Relaxed structures from a DFT study of the fcc Cu(111) / Mo-terminated A15 Mo3Si(001) junction

They can include metastable forms and reference structures, such as a clean host or a free molecule. Learned potentials proposed many of the starting structures, and made any amorphous part.

The stack (Cu80Mo52Si16), relaxed in r2SCAN under constraints:
148
Lattice="6.7982 0 0 -0.2389 13.9415 0 0 0 33" pbc="T T F"
Cu 2.737 0.561 6.5
Cu 0.324 1.381 6.5
Cu 4.708 2.202 6.5
Cu 2.295 3.022 6.5
Cu 6.68 3.842 6.5
Cu 4.266 4.662 6.5
Cu 1.853 5.482 6.5
Cu 6.238 6.302 6.5
Cu 3.824 7.122 6.5
Cu 1.411 7.942 6.5
Cu 5.796 8.762 6.5
Cu 3.382 9.582 6.5
Cu 0.969 10.402 6.5
Cu 5.354 11.223 6.5
Cu 2.94 12.043 6.5
Cu 0.527 12.863 6.5
Cu 4.912 13.683 6.5
Cu 1.313 0.285 8.559
Cu 5.697 1.105 8.559
Cu 3.284 1.925 8.559
Cu 0.871 2.745 8.559
Cu 5.255 3.565 8.559
Cu 2.842 4.386 8.559
Cu 0.429 5.206 8.559
Cu 4.813 6.026 8.559
Cu 2.4 6.846 8.559
Cu -0.013 7.666 8.559
Cu 4.371 8.486 8.559
Cu 1.958 9.306 8.559
Cu 6.343 10.126 8.559
Cu 3.929 10.946 8.559
Cu 1.516 11.766 8.559
Cu 5.901 12.586 8.559
Cu 3.487 13.407 8.559
Cu 6.687 0.007 10.629
Cu 1.876 1.652 10.637
Cu 6.226 2.484 10.594
Cu 3.793 3.288 10.619
Cu 1.398 4.102 10.62
Cu 5.781 4.933 10.585
Cu 3.357 5.758 10.569
Cu 0.948 6.583 10.598
Cu 5.359 7.396 10.576
Cu 2.956 8.22 10.562
Cu 0.563 9.038 10.589
Cu 4.955 9.865 10.619
Cu 2.529 10.677 10.611
Cu 0.114 11.481 10.609
Cu 4.523 12.31 10.645
Cu 2.098 13.148 10.625
Cu 4.282 0.815 10.654
Cu 0.382 1.443 12.611
Cu 4.786 2.239 12.646
Cu 4.314 4.737 12.606
Cu 1.902 5.532 12.617
Cu 3.947 7.114 12.595
Cu 1.629 7.957 12.643
Cu 5.998 8.691 12.615
Cu 3.567 9.492 12.621
Cu 3.088 12.001 12.648
Cu 0.685 12.795 12.614
Cu 6.726 3.912 12.689
Cu 6.262 6.266 12.661
Cu 1.157 10.318 12.695
Cu 2.828 0.622 12.812
Cu 2.312 3.041 12.81
Cu 5.568 11.186 12.785
Cu 5.048 13.609 12.824
Cu 0.686 0.161 14.547
Cu 4.013 3.552 14.569
Cu 0.544 7.141 14.553
Cu 3.9 10.713 14.565
Cu 6.564 2.71 14.747
Cu 1.438 4.478 14.742
Cu 3.096 6.232 14.698
Cu 4.794 8.035 14.695
Cu 6.462 9.785 14.734
Cu 1.351 11.55 14.74
Cu 4.895 1.04 14.782
Cu 3.026 13.221 14.78
Mo 5.667 5.374 15.529
Mo 2.238 8.895 15.525
Mo 2.329 1.883 15.562
Mo 5.589 12.384 15.558
Si 0.602 3.642 16.819
Si 3.951 7.132 16.78
Si 0.506 10.622 16.815
Si 4.075 0.161 16.851
Mo 6.61 1.038 16.913
Mo 4.874 2.762 16.915
Mo 3.142 4.524 16.884
Mo 1.417 6.249 16.877
Mo 6.486 8.015 16.879
Mo 4.764 9.739 16.884
Mo 3.035 11.501 16.914
Mo 1.302 13.224 16.912
Mo 2.343 1.907 17.997
Mo 5.68 5.392 17.968
Mo 2.225 8.872 17.966
Mo 5.566 12.356 17.995
Si 0.674 0.16 19.297
Mo 4.907 1.025 19.29
Mo 6.578 2.785 19.284
Si 4.013 3.654 19.289
Mo 1.446 4.513 19.274
Mo 3.119 6.27 19.266
Si 0.554 7.132 19.277
Mo 4.787 7.993 19.267
Mo 6.461 9.75 19.273
Si 3.894 10.609 19.289
Mo 1.33 11.477 19.283
Mo 3.001 13.237 19.29
Mo 2.343 1.906 20.474
Mo 5.682 5.393 20.465
Mo 2.224 8.87 20.464
Mo 5.565 12.356 20.473
Si 4.073 0.161 21.726
Mo 6.606 1.031 21.726
Mo 4.88 2.776 21.726
Si 0.614 3.646 21.726
Mo 3.147 4.516 21.726
Mo 1.421 6.261 21.726
Si 3.953 7.131 21.726
Mo 6.486 8.002 21.726
Mo 4.76 9.746 21.726
Si 0.495 10.617 21.726
Mo 3.027 11.487 21.726
Mo 1.301 13.232 21.726
Mo 2.344 1.903 22.95
Mo 5.683 5.389 22.95
Mo 2.224 8.874 22.95
Mo 5.563 12.359 22.95
Si 0.674 0.161 24.172
Mo 4.91 1.03 24.172
Mo 6.575 2.777 24.172
Si 4.013 3.646 24.172
Mo 1.451 4.515 24.172
Mo 3.117 6.262 24.172
Si 0.554 7.131 24.172
Mo 4.79 8.001 24.172
Mo 6.456 9.747 24.172
Si 3.894 10.617 24.172
Mo 1.331 11.486 24.172
Mo 2.997 13.233 24.172
Mo 2.344 1.903 25.395
Mo 5.683 5.389 25.395
Mo 2.224 8.874 25.395
Mo 5.563 12.359 25.395

The stack (Cu80Mo52Si16), relaxed in r2SCAN under constraints:
148
Lattice="6.7982 0 0 -0.2389 13.9415 0 0 0 33" pbc="T T F"
Cu 2.737 0.561 6.5
Cu 0.324 1.381 6.5
Cu 4.708 2.202 6.5
Cu 2.295 3.022 6.5
Cu 6.68 3.842 6.5
Cu 4.266 4.662 6.5
Cu 1.853 5.482 6.5
Cu 6.238 6.302 6.5
Cu 3.824 7.122 6.5
Cu 1.411 7.942 6.5
Cu 5.796 8.762 6.5
Cu 3.382 9.582 6.5
Cu 0.969 10.402 6.5
Cu 5.354 11.223 6.5
Cu 2.94 12.043 6.5
Cu 0.527 12.863 6.5
Cu 4.912 13.683 6.5
Cu 1.313 0.285 8.559
Cu 5.697 1.105 8.559
Cu 3.284 1.925 8.559
Cu 0.871 2.745 8.559
Cu 5.255 3.565 8.559
Cu 2.842 4.386 8.559
Cu 0.429 5.206 8.559
Cu 4.813 6.026 8.559
Cu 2.4 6.846 8.559
Cu -0.013 7.666 8.559
Cu 4.371 8.486 8.559
Cu 1.958 9.306 8.559
Cu 6.343 10.126 8.559
Cu 3.929 10.946 8.559
Cu 1.516 11.766 8.559
Cu 5.901 12.586 8.559
Cu 3.487 13.407 8.559
Cu 6.695 0.026 10.6
Cu 4.29 0.839 10.589
Cu 1.877 1.65 10.586
Cu 6.288 2.471 10.625
Cu 3.875 3.305 10.629
Cu 1.433 4.11 10.626
Cu 5.822 4.914 10.635
Cu 3.425 5.75 10.647
Cu 0.986 6.588 10.611
Cu 5.34 7.387 10.625
Cu 2.939 8.2 10.649
Cu 0.526 9.034 10.616
Cu 4.88 9.859 10.58
Cu 2.461 10.674 10.609
Cu 0.074 11.486 10.587
Cu 4.467 12.318 10.561
Cu 2.065 13.14 10.566
Cu 2.911 0.51 12.628
Cu 4.901 2.122 12.648
Cu 2.479 2.93 12.617
Cu 1.951 5.498 12.628
Cu 6.357 6.284 12.625
Cu 5.829 8.841 12.607
Cu 5.422 11.255 12.62
Cu 3.072 12.097 12.606
Cu 0.661 12.847 12.582
Cu 5.033 13.611 12.619
Cu 0.568 1.346 12.731
Cu 3.423 9.65 12.651
Cu 0.956 10.412 12.747
Cu 0.054 3.741 12.772
Cu 4.417 4.67 12.815
Cu 3.899 7.101 12.835
Cu 1.466 8.027 12.764
Cu 5.933 0.764 14.562
Cu 2.515 4.218 14.554
Cu 5.834 7.584 14.557
Cu 2.39 11.05 14.563
Cu 3.403 1.613 14.714
Cu 4.925 10.19 14.717
Cu -0.178 11.976 14.701
Cu 1.457 13.774 14.7
Cu 5.085 3.31 14.766
Cu -0.061 5.069 14.768
Cu 1.608 6.73 14.773
Cu 3.252 8.491 14.773
Mo 0.852 2.449 15.539
Mo 0.686 9.36 15.544
Mo 4.044 12.875 15.522
Mo 4.172 5.903 15.569
Si 2.561 0.676 16.79
Si 5.904 4.163 16.84
Si 2.43 7.64 16.844
Si 5.768 11.128 16.79
Mo 5.091 1.559 16.901
Mo 3.365 3.282 16.901
Mo 1.637 5.039 16.918
Mo -0.099 6.763 16.919
Mo 4.969 8.52 16.901
Mo 3.24 10.245 16.9
Mo 1.508 12.01 16.869
Mo -0.216 13.735 16.869
Mo 0.829 2.411 17.98
Mo 4.167 5.901 18.002
Mo 0.706 9.392 17.982
Mo 4.045 12.873 17.962
Si 5.956 0.667 19.281
Mo 3.39 1.533 19.274
Mo 5.063 3.292 19.284
Si 2.496 4.153 19.295
Mo -0.068 5.021 19.289
Mo 1.603 6.781 19.29
Si 5.837 7.649 19.295
Mo 3.27 8.51 19.285
Mo 4.941 10.27 19.274
Si 2.376 11.136 19.281
Mo -0.189 11.994 19.265
Mo 1.483 13.751 19.265
Mo 0.827 2.411 20.469
Mo 4.166 5.901 20.476
Mo 0.707 9.392 20.469
Mo 4.046 12.872 20.463
Si 2.556 0.673 21.726
Mo 5.089 1.544 21.726
Mo 3.363 3.288 21.726
Si 5.895 4.159 21.726
Mo 1.63 5.029 21.726
Mo -0.096 6.774 21.726
Si 2.437 7.644 21.726
Mo 4.969 8.514 21.726
Mo 3.243 10.259 21.726
Si 5.776 11.129 21.726
Mo 1.51 12 21.726
Mo -0.215 13.744 21.726
Mo 0.827 2.416 22.95
Mo 4.166 5.901 22.95
Mo 0.707 9.387 22.95
Mo 4.047 12.872 22.95
Si 5.955 0.673 24.173
Mo 3.393 1.543 24.173
Mo 5.059 3.289 24.173
Si 2.496 4.159 24.173
Mo -0.066 5.028 24.173
Mo 1.6 6.775 24.173
Si 5.836 7.644 24.173
Mo 3.273 8.513 24.173
Mo 4.939 10.26 24.173
Si 2.377 11.129 24.173
Mo -0.185 11.999 24.173
Mo 1.48 13.745 24.173
Mo 0.827 2.416 25.395
Mo 4.166 5.901 25.395
Mo 0.707 9.387 25.395
Mo 4.047 12.872 25.395

The stack (Cu80Mo52Si16), relaxed in r2SCAN under constraints:
148
Lattice="6.7982 0 0 -0.2389 13.9415 0 0 0 33" pbc="T T F"
Cu 2.737 0.561 6.5
Cu 0.324 1.381 6.5
Cu 4.708 2.202 6.5
Cu 2.295 3.022 6.5
Cu 6.68 3.842 6.5
Cu 4.266 4.662 6.5
Cu 1.853 5.482 6.5
Cu 6.238 6.302 6.5
Cu 3.824 7.122 6.5
Cu 1.411 7.942 6.5
Cu 5.796 8.762 6.5
Cu 3.382 9.582 6.5
Cu 0.969 10.402 6.5
Cu 5.354 11.223 6.5
Cu 2.94 12.043 6.5
Cu 0.527 12.863 6.5
Cu 4.912 13.683 6.5
Cu 1.313 0.285 8.559
Cu 5.697 1.105 8.559
Cu 3.284 1.925 8.559
Cu 0.871 2.745 8.559
Cu 5.255 3.565 8.559
Cu 2.842 4.386 8.559
Cu 0.429 5.206 8.559
Cu 4.813 6.026 8.559
Cu 2.4 6.846 8.559
Cu -0.013 7.666 8.559
Cu 4.371 8.486 8.559
Cu 1.958 9.306 8.559
Cu 6.343 10.126 8.559
Cu 3.929 10.946 8.559
Cu 1.516 11.766 8.559
Cu 5.901 12.586 8.559
Cu 3.487 13.407 8.559
Cu 2.982 8.23 10.542
Cu 6.685 0.008 10.637
Cu 1.876 1.648 10.644
Cu 6.232 2.476 10.609
Cu 3.793 3.284 10.626
Cu 1.398 4.096 10.63
Cu 5.774 4.908 10.567
Cu 3.363 5.758 10.581
Cu 0.955 6.571 10.572
Cu 5.351 7.404 10.562
Cu 0.552 9.045 10.579
Cu 4.948 9.874 10.625
Cu 2.516 10.675 10.623
Cu 0.109 11.483 10.618
Cu 4.508 12.313 10.649
Cu 2.093 13.148 10.625
Cu 4.277 0.816 10.66
Cu 1.634 7.971 12.536
Cu 0.4 1.439 12.644
Cu 4.312 4.729 12.62
Cu 1.896 5.538 12.635
Cu 6.235 6.266 12.555
Cu 3.936 7.124 12.62
Cu 5.978 8.698 12.632
Cu 3.558 9.518 12.648
Cu 0.683 12.801 12.626
Cu 4.798 2.231 12.663
Cu 6.728 3.919 12.723
Cu 1.132 10.316 12.729
Cu 3.065 12.007 12.664
Cu 2.832 0.608 12.836
Cu 2.328 3.04 12.801
Cu 5.546 11.199 12.779
Cu 5.038 13.624 12.81
Cu 0.605 0.115 14.598
Cu 4.016 3.536 14.59
Mo 0.545 7.13 14.61
Cu 3.907 10.755 14.613
Cu 3.162 6.16 14.734
Cu 4.705 8.1 14.739
Cu 4.874 1.02 14.801
Cu 6.56 2.685 14.776
Cu 1.478 4.424 14.769
Cu 6.393 9.826 14.771
Cu 1.314 11.545 14.783
Cu 3.004 13.206 14.819
Cu 5.576 12.371 15.312
Mo 5.708 5.394 15.438
Mo 2.159 8.883 15.423
Mo 2.325 1.828 15.561
Si 0.595 3.615 16.842
Si 3.938 7.121 16.823
Si 4.06 0.128 16.901
Mo 4.866 2.728 16.943
Mo 3.153 4.492 16.922
Mo 1.425 6.225 16.89
Mo 6.45 8.031 16.898
Si 0.465 10.623 16.881
Mo 6.587 1.009 16.957
Mo 4.717 9.746 16.952
Mo 2.985 11.483 16.973
Mo 1.28 13.209 16.97
Mo 2.32 1.888 17.999
Mo 5.686 5.388 17.976
Mo 2.189 8.845 17.978
Mo 5.536 12.34 17.996
Si 0.641 0.143 19.331
Mo 4.872 1.024 19.326
Mo 6.562 2.766 19.305
Si 4.001 3.642 19.309
Mo 1.434 4.49 19.301
Mo 3.108 6.251 19.302
Si 0.537 7.112 19.294
Mo 4.764 7.975 19.304
Mo 6.446 9.728 19.319
Si 3.873 10.594 19.326
Mo 1.315 11.454 19.325
Mo 2.962 13.235 19.326
Mo 2.32 1.894 20.486
Mo 5.668 5.372 20.475
Mo 2.205 8.851 20.476
Mo 5.538 12.341 20.454
Si 4.053 0.144 21.747
Mo 6.585 1.015 21.747
Mo 4.859 2.759 21.747
Si 0.594 3.63 21.747
Mo 3.126 4.5 21.747
Mo 1.401 6.245 21.747
Si 3.933 7.115 21.747
Mo 6.466 7.986 21.747
Mo 4.74 9.73 21.747
Si 0.474 10.6 21.747
Mo 3.007 11.471 21.747
Mo 1.281 13.215 21.747
Mo 2.323 1.887 22.972
Mo 5.663 5.372 22.972
Mo 2.204 8.858 22.972
Mo 5.543 12.343 22.972
Si 0.653 0.144 24.194
Mo 4.889 1.014 24.194
Mo 6.555 2.76 24.194
Si 3.993 3.63 24.194
Mo 1.431 4.499 24.194
Mo 3.096 6.246 24.194
Si 0.534 7.115 24.194
Mo 4.77 7.984 24.194
Mo 6.436 9.731 24.194
Si 3.873 10.6 24.194
Mo 1.311 11.47 24.194
Mo 2.977 13.216 24.194
Mo 2.323 1.887 25.417
Mo 5.663 5.372 25.417
Mo 2.204 8.858 25.417
Mo 5.543 12.343 25.417

The stack (Cu80Mo52Si16), relaxed in r2SCAN under constraints:
148
Lattice="6.7982 0 0 -0.2389 13.9415 0 0 0 33" pbc="T T F"
Cu 2.737 0.561 6.5
Cu 0.324 1.381 6.5
Cu 4.708 2.202 6.5
Cu 2.295 3.022 6.5
Cu 6.68 3.842 6.5
Cu 4.266 4.662 6.5
Cu 1.853 5.482 6.5
Cu 6.238 6.302 6.5
Cu 3.824 7.122 6.5
Cu 1.411 7.942 6.5
Cu 5.796 8.762 6.5
Cu 3.382 9.582 6.5
Cu 0.969 10.402 6.5
Cu 5.354 11.223 6.5
Cu 2.94 12.043 6.5
Cu 0.527 12.863 6.5
Cu 4.912 13.683 6.5
Cu 1.313 0.285 8.559
Cu 5.697 1.105 8.559
Cu 3.284 1.925 8.559
Cu 0.871 2.745 8.559
Cu 5.255 3.565 8.559
Cu 2.842 4.386 8.559
Cu 0.429 5.206 8.559
Cu 4.813 6.026 8.559
Cu 2.4 6.846 8.559
Cu -0.013 7.666 8.559
Cu 4.371 8.486 8.559
Cu 1.958 9.306 8.559
Cu 6.343 10.126 8.559
Cu 3.929 10.946 8.559
Cu 1.516 11.766 8.559
Cu 5.901 12.586 8.559
Cu 3.487 13.407 8.559
Cu 6.698 0.006 10.637
Cu 4.239 0.83 10.588
Cu 1.818 1.643 10.622
Cu 6.218 2.444 10.589
Cu 3.821 3.288 10.568
Cu 1.403 4.122 10.56
Cu 5.79 4.943 10.586
Cu 3.421 5.771 10.553
Cu 0.981 6.584 10.574
Cu 5.397 7.401 10.609
Cu 2.981 8.226 10.635
Cu 0.553 9.036 10.628
Cu 4.936 9.836 10.627
Cu 0.114 11.503 10.629
Cu 4.465 12.302 10.633
Cu 2.544 10.668 10.656
Cu 2.064 13.112 10.661
Cu 2.043 5.493 12.542
Cu 4.754 2.234 12.647
Cu 2.364 3.102 12.593
Cu -0.064 3.829 12.563
Cu 4.333 4.603 12.613
Cu 4.034 7.059 12.64
Cu 1.581 7.851 12.645
Cu 5.486 11.169 12.631
Cu 4.969 13.749 12.61
Cu 2.801 0.614 12.663
Cu 6.45 6.268 12.696
Cu 5.98 8.675 12.734
Cu 1.099 10.387 12.66
Cu 0.346 1.408 12.822
Cu 3.563 9.554 12.822
Cu 0.602 12.932 12.799
Cu 3.06 11.996 12.852
Cu 2.006 1.984 14.601
Cu 5.13 5.56 14.587
Cu 1.808 9.111 14.597
Cu 5.195 12.489 14.569
Cu 4.516 1.055 14.745
Cu 6.105 2.835 14.74
Mo 0.944 4.729 14.714
Cu 2.756 6.515 14.719
Cu 4.446 8.2 14.779
Cu 6.105 9.957 14.766
Cu 0.961 11.636 14.8
Cu 2.58 13.387 14.807
Cu 3.568 3.774 15.256
Mo 0.192 7.18 15.456
Mo 0.277 0.334 15.567
Mo 3.523 10.783 15.561
Si 5.358 2.075 16.88
Mo 1.108 2.997 16.888
Mo 6.149 4.695 16.913
Si 1.929 5.591 16.903
Mo 2.704 8.182 16.92
Si 5.255 9.062 16.854
Mo 0.979 9.936 16.95
Mo 6.049 11.663 16.932
Si 1.79 12.523 16.873
Mo 4.321 13.412 16.934
Mo 2.833 1.197 16.952
Mo 4.433 6.47 16.953
Mo 0.306 0.34 18.002
Mo 3.633 3.816 17.982
Mo 0.148 7.312 17.986
Mo 3.519 10.789 18.01
Mo 4.54 1.196 19.319
Si 1.967 2.09 19.309
Mo 6.206 2.925 19.312
Mo 1.052 4.712 19.301
Si 5.295 5.555 19.319
Mo 2.729 6.443 19.321
Mo 4.403 8.193 19.311
Si 1.837 9.045 19.317
Mo 6.073 9.916 19.313
Mo 0.951 11.669 19.317
Si 5.185 12.536 19.317
Mo 2.616 13.4 19.311
Mo 0.297 0.333 20.491
Mo 3.631 3.82 20.451
Mo 0.168 7.309 20.48
Mo 3.51 10.793 20.491
Mo 2.828 1.208 21.75
Si 5.361 2.079 21.75
Mo 1.095 2.949 21.75
Mo 6.168 4.694 21.75
Si 1.902 5.564 21.75
Mo 4.434 6.435 21.75
Mo 2.709 8.179 21.75
Si 5.241 9.05 21.75
Mo 0.976 9.92 21.75
Mo 6.048 11.665 21.75
Si 1.782 12.535 21.75
Mo 4.315 13.405 21.75
Mo 0.292 0.336 22.974
Mo 3.631 3.822 22.974
Mo 0.172 7.307 22.974
Mo 3.512 10.792 22.974
Mo 4.524 1.209 24.197
Si 1.962 2.079 24.197
Mo 6.198 2.948 24.197
Mo 1.065 4.695 24.197
Si 5.301 5.564 24.197
Mo 2.739 6.434 24.197
Mo 4.404 8.18 24.197
Si 1.842 9.05 24.197
Mo 6.078 9.919 24.197
Mo 0.946 11.666 24.197
Si 5.182 12.535 24.197
Mo 2.619 13.404 24.197
Mo 0.292 0.336 25.419
Mo 3.631 3.822 25.419
Mo 0.172 7.307 25.419
Mo 3.512 10.792 25.419

The stack (Cu81Mo52Si16), relaxed in r2SCAN under constraints:
149
Lattice="6.7982 0 0 -0.2389 13.9415 0 0 0 33" pbc="T T F"
Cu 2.737 0.561 6.5
Cu 0.324 1.381 6.5
Cu 4.708 2.202 6.5
Cu 2.295 3.022 6.5
Cu 6.68 3.842 6.5
Cu 4.266 4.662 6.5
Cu 1.853 5.482 6.5
Cu 6.238 6.302 6.5
Cu 3.824 7.122 6.5
Cu 1.411 7.942 6.5
Cu 5.796 8.762 6.5
Cu 3.382 9.582 6.5
Cu 0.969 10.402 6.5
Cu 5.354 11.223 6.5
Cu 2.94 12.043 6.5
Cu 0.527 12.863 6.5
Cu 4.912 13.683 6.5
Cu 1.313 0.285 8.559
Cu 5.697 1.105 8.559
Cu 3.284 1.925 8.559
Cu 0.871 2.745 8.559
Cu 5.255 3.565 8.559
Cu 2.842 4.386 8.559
Cu 0.429 5.206 8.559
Cu 4.813 6.026 8.559
Cu 2.4 6.846 8.559
Cu -0.013 7.666 8.559
Cu 4.371 8.486 8.559
Cu 1.958 9.306 8.559
Cu 6.343 10.126 8.559
Cu 3.929 10.946 8.559
Cu 1.516 11.766 8.559
Cu 5.901 12.586 8.559
Cu 3.487 13.407 8.559
Cu 6.72 0.009 10.63
Cu 4.305 0.826 10.618
Cu 1.89 1.65 10.639
Cu 6.255 2.462 10.633
Cu 3.816 3.267 10.631
Cu 1.41 4.091 10.639
Cu 5.784 4.904 10.614
Cu 3.348 5.746 10.611
Cu 0.933 6.563 10.619
Cu 5.324 7.374 10.59
Cu 2.922 8.219 10.607
Cu 0.507 9.053 10.585
Cu 4.901 9.86 10.593
Cu 2.552 10.69 10.563
Cu 0.127 11.518 10.575
Cu 4.516 12.34 10.587
Cu 2.089 13.146 10.632
Cu 4.263 4.652 12.636
Cu 1.399 8.007 12.619
Cu 5.799 8.756 12.612
Cu 1.203 10.452 12.56
Cu 5.564 11.234 12.59
Cu 3.172 12.052 12.621
Cu 2.958 0.55 12.715
Cu 0.489 1.365 12.672
Cu 4.823 2.158 12.701
Cu -0.029 3.83 12.728
Cu 1.838 5.48 12.685
Cu 6.215 6.22 12.677
Cu 3.834 7.124 12.656
Cu 3.453 9.546 12.702
Cu 0.693 12.821 12.74
Cu 5.133 13.663 12.731
Cu 2.419 2.976 12.818
Cu 1.547 0.27 14.629
Cu 5.155 3.603 14.603
Cu 2.231 6.973 14.589
Cu -0.129 7.545 14.559
Cu 4.285 10.856 14.569
Cu 4.554 6.019 14.747
Mo -0.071 10.067 14.694
Cu 1.973 11.757 14.73
Cu 5.884 1.096 14.768
Cu 0.85 2.755 14.792
Cu 2.668 4.475 14.795
Cu 3.818 13.348 14.786
Cu 4.474 8.422 14.871
Cu 2.34 9.343 15.09
Mo 6.334 12.413 15.504
Mo 3.365 1.93 15.57
Mo 0.16 5.279 15.591
Si 5.033 0.233 16.888
Si 1.713 3.652 16.9
Si 5.055 7.137 16.918
Mo 0.736 8.064 16.935
Si 1.423 10.696 16.896
Mo 0.791 1.082 16.992
Mo 5.927 2.806 16.972
Mo 4.245 4.558 16.988
Mo 2.513 6.274 16.991
Mo 5.71 9.804 16.979
Mo 3.953 11.586 17.003
Mo 2.243 13.288 16.982
Mo 3.235 8.913 17.931
Mo 3.363 1.943 18.034
Mo -0.039 5.42 18.031
Mo 6.505 12.433 18.046
Mo 2.481 4.549 19.346
Si 1.589 7.185 19.333
Mo 0.653 9.808 19.329
Mo 3.987 13.293 19.348
Si 1.67 0.209 19.368
Mo 5.907 1.072 19.353
Mo 0.801 2.824 19.351
Si 5.042 3.686 19.362
Mo 4.163 6.297 19.358
Mo 5.822 8.018 19.353
Si 4.874 10.654 19.357
Mo 2.309 11.541 19.356
Mo 3.354 1.95 20.528
Mo -0.083 5.43 20.524
Mo 3.23 8.918 20.456
Mo 6.558 12.403 20.522
Si 5.083 0.204 21.784
Mo 0.818 1.075 21.784
Mo 5.89 2.819 21.784
Si 1.625 3.69 21.784
Mo 4.157 4.56 21.784
Mo 2.431 6.304 21.784
Si 4.964 7.175 21.784
Mo 0.698 8.045 21.784
Mo 5.771 9.79 21.784
Si 1.505 10.66 21.784
Mo 4.038 11.531 21.784
Mo 2.312 13.275 21.784
Mo 3.354 1.947 23.008
Mo 6.693 5.432 23.008
Mo 3.235 8.918 23.008
Mo 6.574 12.403 23.008
Si 1.684 0.204 24.231
Mo 5.92 1.073 24.231
Mo 0.788 2.82 24.231
Si 5.024 3.69 24.231
Mo 2.461 4.559 24.231
Mo 4.127 6.306 24.231
Si 1.565 7.175 24.231
Mo 5.801 8.044 24.231
Mo 0.668 9.791 24.231
Si 4.904 10.66 24.231
Mo 2.342 11.53 24.231
Mo 4.008 13.276 24.231
Mo 3.354 1.947 25.454
Mo 6.693 5.432 25.454
Mo 3.235 8.918 25.454
Mo 6.574 12.403 25.454

The stack (Cu81Mo52Si16), relaxed in r2SCAN under constraints:
149
Lattice="6.7982 0 0 -0.2389 13.9415 0 0 0 33" pbc="T T F"
Cu 2.737 0.561 6.5
Cu 0.324 1.381 6.5
Cu 4.708 2.202 6.5
Cu 2.295 3.022 6.5
Cu 6.68 3.842 6.5
Cu 4.266 4.662 6.5
Cu 1.853 5.482 6.5
Cu 6.238 6.302 6.5
Cu 3.824 7.122 6.5
Cu 1.411 7.942 6.5
Cu 5.796 8.762 6.5
Cu 3.382 9.582 6.5
Cu 0.969 10.402 6.5
Cu 5.354 11.223 6.5
Cu 2.94 12.043 6.5
Cu 0.527 12.863 6.5
Cu 4.912 13.683 6.5
Cu 1.313 0.285 8.559
Cu 5.697 1.105 8.559
Cu 3.284 1.925 8.559
Cu 0.871 2.745 8.559
Cu 5.255 3.565 8.559
Cu 2.842 4.386 8.559
Cu 0.429 5.206 8.559
Cu 4.813 6.026 8.559
Cu 2.4 6.846 8.559
Cu -0.013 7.666 8.559
Cu 4.371 8.486 8.559
Cu 1.958 9.306 8.559
Cu 6.343 10.126 8.559
Cu 3.929 10.946 8.559
Cu 1.516 11.766 8.559
Cu 5.901 12.586 8.559
Cu 3.487 13.407 8.559
Cu 6.714 0.011 10.638
Cu 4.29 0.821 10.637
Cu 1.876 1.633 10.626
Cu 6.257 2.458 10.645
Cu 3.815 3.283 10.626
Cu 1.382 4.088 10.626
Cu 5.774 4.895 10.621
Cu 3.361 5.741 10.622
Cu 0.932 6.577 10.589
Cu 5.315 7.381 10.589
Cu 2.951 8.213 10.576
Cu 0.555 9.058 10.557
Cu 4.933 9.885 10.562
Cu 2.512 10.696 10.604
Cu 0.125 11.501 10.614
Cu 4.517 12.324 10.606
Cu 2.106 13.144 10.625
Cu 5.929 8.797 12.509
Cu 1.799 5.493 12.612
Cu 6.187 6.271 12.617
Cu 1.515 7.979 12.578
Cu 3.544 9.615 12.566
Cu 0.487 1.365 12.727
Cu 4.792 2.199 12.666
Cu 2.348 2.986 12.684
Cu 4.282 4.671 12.724
Cu 3.818 7.078 12.721
Cu 1.108 10.372 12.72
Cu 5.581 11.218 12.692
Cu 3.191 12.047 12.67
Cu 0.743 12.842 12.668
Cu 5.078 13.639 12.724
Cu 2.924 0.521 12.785
Cu 6.732 3.783 12.828
Cu -0.002 7.69 14.451
Cu 4.615 8.516 14.471
Cu 5.764 1.132 14.616
Cu 2.584 4.454 14.6
Cu 1.895 11.696 14.611
Cu 2.155 6.853 14.698
Cu 2.362 9.25 14.684
Cu 4.347 10.895 14.746
Cu 1.455 0.253 14.787
Cu 3.279 1.972 14.784
Cu 5.054 3.619 14.794
Cu 0.118 5.289 14.771
Cu 6.236 12.535 14.764
Mo 0.755 2.799 15.592
Mo 4.422 6.184 15.568
Mo 0.078 9.99 15.577
Mo 3.738 13.371 15.579
Si 2.366 1.114 16.89
Si 5.838 4.534 16.911
Si 2.235 8.087 16.875
Si 5.441 11.639 16.898
Mo 6.606 0.248 16.979
Mo 4.921 1.98 16.992
Mo 3.248 3.715 16.975
Mo 1.544 5.485 16.975
Mo 6.512 7.196 16.959
Mo 4.758 8.981 16.98
Mo 2.938 10.685 16.961
Mo 1.237 12.455 16.978
Mo 0.681 2.849 18.046
Mo 4.005 6.344 18.036
Mo 0.477 9.83 18.04
Mo 3.806 13.321 18.04
Mo 6.562 5.461 19.349
Mo 4.719 10.712 19.348
Mo 1.518 0.254 19.355
Si 5.761 1.113 19.372
Mo 3.206 1.975 19.356
Mo 4.892 3.731 19.358
Si 2.327 4.595 19.362
Mo 1.419 7.226 19.355
Si 5.641 8.085 19.356
Mo 3.062 8.947 19.356
Si 2.16 11.575 19.36
Mo 6.391 12.44 19.356
Mo 0.642 2.857 20.54
Mo 3.983 6.342 20.527
Mo 0.499 9.832 20.529
Mo 3.842 13.314 20.538
Mo 6.626 0.245 21.796
Si 2.361 1.115 21.796
Mo 4.893 1.986 21.796
Mo 3.168 3.73 21.796
Si 5.7 4.601 21.796
Mo 1.435 5.471 21.796
Mo 6.507 7.216 21.796
Si 2.241 8.086 21.796
Mo 4.774 8.957 21.796
Mo 3.048 10.701 21.796
Si 5.581 11.572 21.796
Mo 1.315 12.442 21.796
Mo 0.631 2.858 23.02
Mo 3.971 6.344 23.02
Mo 0.512 9.829 23.02
Mo 3.851 13.314 23.02
Mo 1.524 0.246 24.243
Si 5.76 1.115 24.243
Mo 3.198 1.985 24.243
Mo 4.863 3.731 24.243
Si 2.301 4.601 24.243
Mo 6.537 5.47 24.243
Mo 1.405 7.217 24.243
Si 5.64 8.086 24.243
Mo 3.078 8.956 24.243
Mo 4.744 10.702 24.243
Si 2.182 11.572 24.243
Mo 6.418 12.441 24.243
Mo 0.631 2.858 25.466
Mo 3.971 6.344 25.466
Mo 0.512 9.829 25.466
Mo 3.851 13.314 25.466
